Relaxed structures from a DFT study of a free-standing 0.64 nm thick (0001) film of Ru (P63/mmc); 3 atomic layers, with 7.9 H atoms/nm² adsorbed in an ordered layer on the top face

They can include metastable forms, forms that only their symmetry keeps from distorting, and reference structures, such as a clean host or a free molecule. Many lattices were held, and may come from another functional.

A film (1 H and 6 Ru atoms), relaxed in PBEsol:
7
Lattice="4.063 2.3458 0 -1.3543 2.3458 0 0 0 19.3" pbc="T T F"
Ru 1.464 0.847 7.633
Ru 2.807 3.186 7.64
Ru 0.11 1.629 9.683
Ru 2.811 1.625 9.658
Ru 1.474 0.853 11.73
Ru 2.809 3.187 11.743
H 0.079 0.047 12.771

A film (1 H and 6 Ru atoms), relaxed in r2SCAN:
7
Lattice="4.063 2.3458 0 -1.3543 2.3458 0 0 0 19.3" pbc="T T F"
Ru 1.459 0.844 7.612
Ru 2.812 3.189 7.613
Ru 0.109 1.629 9.677
Ru 2.814 1.626 9.656
Ru 1.474 0.853 11.74
Ru 2.811 3.188 11.76
H 0.074 0.045 12.8

A film (1 H and 6 Ru atoms), relaxed in PBEsol:
7
Lattice="4.063 2.3458 0 -1.3543 2.3458 0 0 0 19.3" pbc="T T F"
Ru 1.324 0.824 7.56
Ru 2.653 3.155 7.563
Ru -0.049 1.594 9.587
Ru 2.667 1.599 9.598
Ru 1.278 0.797 11.645
Ru 2.695 3.179 11.683
H 2.673 1.602 12.67

A film (1 H and 6 Ru atoms), relaxed in r2SCAN:
7
Lattice="4.063 2.3458 0 -1.3543 2.3458 0 0 0 19.3" pbc="T T F"
Ru 1.325 0.824 7.536
Ru 2.654 3.155 7.542
Ru -0.052 1.593 9.584
Ru 2.669 1.6 9.59
Ru 1.278 0.797 11.658
Ru 2.69 3.176 11.699
H 2.677 1.604 12.697
